Relaxed structures: Ru(0001) on MgO(001) (rock salt structure)

The metal film is strained to fit the substrate, and the learned potential PET-MAD placed it. DFT then relaxed the substrate's upper half and the film's two nearest planes, with the rest of the film rigid.

The substrate's slab alone (40 Mg and 40 O atoms), relaxed in r2SCAN+rVV10:
80
Lattice="2.9665 8.8994 0 -8.8994 2.9665 0 0 0 26.7519" pbc="T T F"
Mg 0 0 5.54
O -4.45 1.483 5.5
O -1.483 1.483 5.5
Mg -5.933 2.966 5.54
Mg -2.966 2.966 5.54
Mg 0 2.966 5.54
O -7.416 4.45 5.5
O -4.45 4.45 5.5
O -1.483 4.45 5.5
O 1.483 4.45 5.5
Mg -5.933 5.933 5.54
Mg -2.966 5.933 5.54
Mg 0 5.933 5.54
O -4.45 7.416 5.5
O -1.483 7.416 5.5
O 1.483 7.416 5.5
Mg -5.933 8.899 5.54
Mg -2.967 8.899 5.54
Mg 0 8.899 5.54
O -4.45 10.383 5.5
O 0 0 7.622
Mg -4.45 1.483 7.622
Mg -1.483 1.483 7.622
O -5.933 2.967 7.622
O -2.966 2.966 7.622
O 0 2.966 7.622
Mg -7.416 4.45 7.622
Mg -4.45 4.45 7.622
Mg -1.483 4.45 7.622
Mg 1.483 4.45 7.622
O -5.933 5.933 7.622
O -2.966 5.933 7.622
O 0 5.933 7.622
Mg -4.45 7.416 7.622
Mg -1.483 7.416 7.622
Mg 1.483 7.416 7.622
O -5.933 8.899 7.622
O -2.966 8.899 7.622
O 0 8.899 7.622
Mg -4.45 10.383 7.622
Mg 0 0 9.72
O -4.45 1.483 9.72
O -1.483 1.483 9.72
Mg -5.933 2.967 9.72
Mg -2.966 2.966 9.72
Mg 0 2.966 9.72
O -7.416 4.45 9.72
O -4.45 4.45 9.72
O -1.483 4.45 9.72
O 1.483 4.45 9.72
Mg -5.933 5.933 9.72
Mg -2.966 5.933 9.72
Mg 0 5.933 9.72
O -4.45 7.416 9.72
O -1.483 7.416 9.72
O 1.483 7.416 9.72
Mg -5.933 8.899 9.72
Mg -2.966 8.899 9.72
Mg 0 8.899 9.72
O -4.45 10.383 9.72
O 0 0 11.841
Mg -4.45 1.483 11.801
Mg -1.483 1.483 11.801
O -5.933 2.967 11.841
O -2.967 2.966 11.841
O 0 2.966 11.841
Mg -7.416 4.45 11.801
Mg -4.45 4.45 11.801
Mg -1.483 4.45 11.801
Mg 1.483 4.45 11.801
O -5.933 5.933 11.841
O -2.967 5.933 11.841
O 0 5.933 11.841
Mg -4.45 7.416 11.801
Mg -1.483 7.416 11.801
Mg 1.483 7.416 11.801
O -5.933 8.899 11.841
O -2.967 8.899 11.841
O 0 8.899 11.841
Mg -4.45 10.383 11.801

The strained film alone (60 Ru atoms), relaxed in r2SCAN+rVV10:
60
Lattice="2.9665 8.8994 0 -8.8994 2.9665 0 0 0 26.7519" pbc="T T F"
Ru -1.329 0.853 14.121
Ru 0.055 3.029 14.121
Ru -2.516 3.226 14.121
Ru -5.087 3.424 14.121
Ru -7.658 3.622 14.121
Ru 1.439 5.204 14.121
Ru -1.132 5.402 14.121
Ru -3.702 5.599 14.121
Ru -6.273 5.797 14.121
Ru 0.253 7.577 14.121
Ru -2.318 7.775 14.121
Ru -4.889 7.973 14.121
Ru -0.934 9.95 14.121
Ru -3.505 10.148 14.121
Ru -6.076 10.346 14.121
Ru 0.003 1.519 16.225
Ru -2.567 1.717 16.225
Ru -5.138 1.915 16.225
Ru -1.183 3.893 16.225
Ru -3.754 4.09 16.225
Ru -6.325 4.288 16.225
Ru 0.201 6.068 16.225
Ru -2.37 6.266 16.225
Ru -4.941 6.463 16.225
Ru -7.512 6.661 16.225
Ru 1.586 8.243 16.225
Ru -0.985 8.441 16.225
Ru -3.556 8.639 16.225
Ru -6.127 8.837 16.225
Ru -4.743 11.012 16.225
Ru -1.335 0.85 18.396
Ru 0.049 3.025 18.396
Ru -2.522 3.223 18.396
Ru -5.093 3.421 18.396
Ru -7.664 3.619 18.396
Ru 1.434 5.201 18.396
Ru -1.137 5.399 18.396
Ru -3.708 5.596 18.396
Ru -6.279 5.794 18.396
Ru 0.247 7.574 18.396
Ru -2.324 7.772 18.396
Ru -4.895 7.97 18.396
Ru -0.94 9.947 18.396
Ru -3.511 10.145 18.396
Ru -6.082 10.343 18.396
Ru -0.017 1.509 20.524
Ru -2.588 1.707 20.524
Ru -5.159 1.905 20.524
Ru -1.203 3.882 20.524
Ru -3.774 4.08 20.524
Ru -6.345 4.278 20.524
Ru 0.181 6.058 20.524
Ru -2.39 6.256 20.524
Ru -4.961 6.453 20.524
Ru -7.532 6.651 20.524
Ru 1.565 8.233 20.524
Ru -1.006 8.431 20.524
Ru -3.577 8.629 20.524
Ru -6.147 8.827 20.524
Ru -4.763 11.002 20.524
